Relaxed structures: In0.5Ga0.5As/In0.5Al0.375Ga0.125As0.625Sb0.375 on InP(001)

Each layer is strained to the substrate's lattice, and an alloy is one quasirandom cell.

Bulk In0.5Al0.375Ga0.125As0.625Sb0.375, strained in its (001) plane (6 Al, 10 As, 2 Ga, 8 In and 6 Sb atoms), relaxed in r2SCAN+rVV10:
32
Lattice="8.3226 0 0 0 8.3226 0 0 0 12.3955" pbc="T T T"
In 0.052 0.045 0.741
Al 0.093 4.114 0.734
In 4.09 0.132 0.855
In 4.091 4.053 0.86
As 1.939 4.012 2.331
As 2.031 0.151 2.439
Sb 6.384 4.129 2.416
Sb 6.271 0.025 2.547
In 1.974 6.215 3.779
Al 2.026 2.116 3.9
Al 6.4 6.197 4.027
Al 6.271 2.124 4.112
As 4.091 2.183 5.322
As 0.056 2.081 5.417
Sb 4.198 6.149 5.421
As 8.32 6.236 5.535
Al 0.075 0.043 6.843
Ga 4.067 4.044 6.929
Ga 0.06 4.108 6.851
In 4.098 0.118 6.957
As 2.038 4.109 8.296
As 1.937 0.034 8.401
Sb 6.251 4.029 8.41
Sb 6.38 0.125 8.532
In 1.969 6.201 9.866
In 2.033 2.107 9.992
In 6.373 6.197 10.114
Al 6.278 2.121 10.219
As 4.197 2.094 11.517
As 8.285 2.192 11.619
Sb 4.087 6.253 11.618
As 0.102 6.134 11.727

A superlattice of the two layers (10 Al, 39 As, 14 Ga, 24 In and 9 Sb atoms), relaxed in r2SCAN:
96
Lattice="8.3226 0 0 0 8.3226 0 0 0 36.1412" pbc="T T T"
Ga 8.311 4.16 0.627
In 8.307 0.003 0.673
Ga 4.161 0.085 0.664
Ga 4.153 4.076 0.677
As 2.062 4.143 1.986
As 6.241 4.205 2.037
As 2.186 0.027 2.094
As 6.123 8.267 2.151
Ga 6.189 6.198 3.519
In 2.104 2.123 3.635
In 6.222 2.114 3.631
In 2.12 6.209 3.581
As 8.197 6.24 4.952
As 4.279 6.135 5.084
As 0.002 2.073 5.152
As 4.165 2.191 5.236
Ga 4.207 4.208 6.62
In 8.286 4.217 6.618
In 4.202 8.282 6.617
In 8.275 8.258 6.626
As 2.193 4.274 8.026
As 6.137 4.17 8.142
As 2.082 8.21 8.14
As 6.235 0.002 8.258
In 2.124 2.114 9.542
Ga 2.131 6.206 9.533
Ga 6.208 6.212 9.544
Ga 6.203 2.12 9.56
As 0.005 6.133 10.825
As 8.219 2.194 10.946
As 4.174 6.243 10.962
As 4.274 2.074 11.08
Ga 8.283 4.209 12.343
In 8.288 8.282 12.328
Ga 4.203 4.202 12.371
Ga 4.217 8.275 12.406
As 2.076 4.174 13.637
As 2.165 8.314 13.74
As 6.249 4.284 13.788
As 6.184 8.196 13.899
In 2.105 2.116 15.241
In 6.24 2.113 15.275
In 2.086 6.209 15.274
Ga 6.247 6.201 15.357
As 4.16 2.106 16.827
As 0.024 2.172 16.813
As 4.23 6.222 16.777
As 8.267 6.152 16.818
In 0.024 0.022 18.301
Al 0.065 4.138 18.254
In 4.122 8.319 18.349
In 4.121 4.179 18.401
As 1.939 4.07 19.831
As 2.054 0.107 19.936
Sb 6.394 4.142 19.972
Sb 6.256 0.008 20.105
In 1.961 6.223 21.341
Al 2.04 2.119 21.364
Al 6.258 2.123 21.638
Al 6.415 6.195 21.588
As 4.078 2.182 22.837
As 0.069 2.082 22.908
Sb 4.2 6.148 22.957
As 8.32 6.24 23.094
Al 0.077 0.06 24.364
Ga 4.058 4.04 24.449
Ga 0.061 4.096 24.377
In 4.097 0.122 24.482
As 2.035 4.105 25.821
As 1.934 0.037 25.921
Sb 6.247 4.023 25.93
Sb 6.385 0.129 26.054
In 1.964 6.202 27.384
In 2.03 2.104 27.512
In 6.379 6.194 27.637
Al 6.281 2.12 27.742
As 4.194 2.083 29.022
As 8.287 2.2 29.142
Sb 4.083 6.267 29.133
As 0.107 6.127 29.261
In 0.058 0.051 30.653
In 4.07 4.047 30.738
Al 0.095 4.106 30.674
In 4.078 0.143 30.778
As 1.96 3.987 32.263
Sb 6.341 4.112 32.305
Sb 6.275 0.034 32.443
As 2.023 0.172 32.374
In 1.996 6.212 33.667
Al 2.046 2.115 33.88
Al 6.354 6.19 33.887
Al 6.247 2.123 34.017
As 4.132 2.096 35.334
As 0.01 2.173 35.32
Sb 4.195 6.23 35.346
As 8.294 6.152 35.333
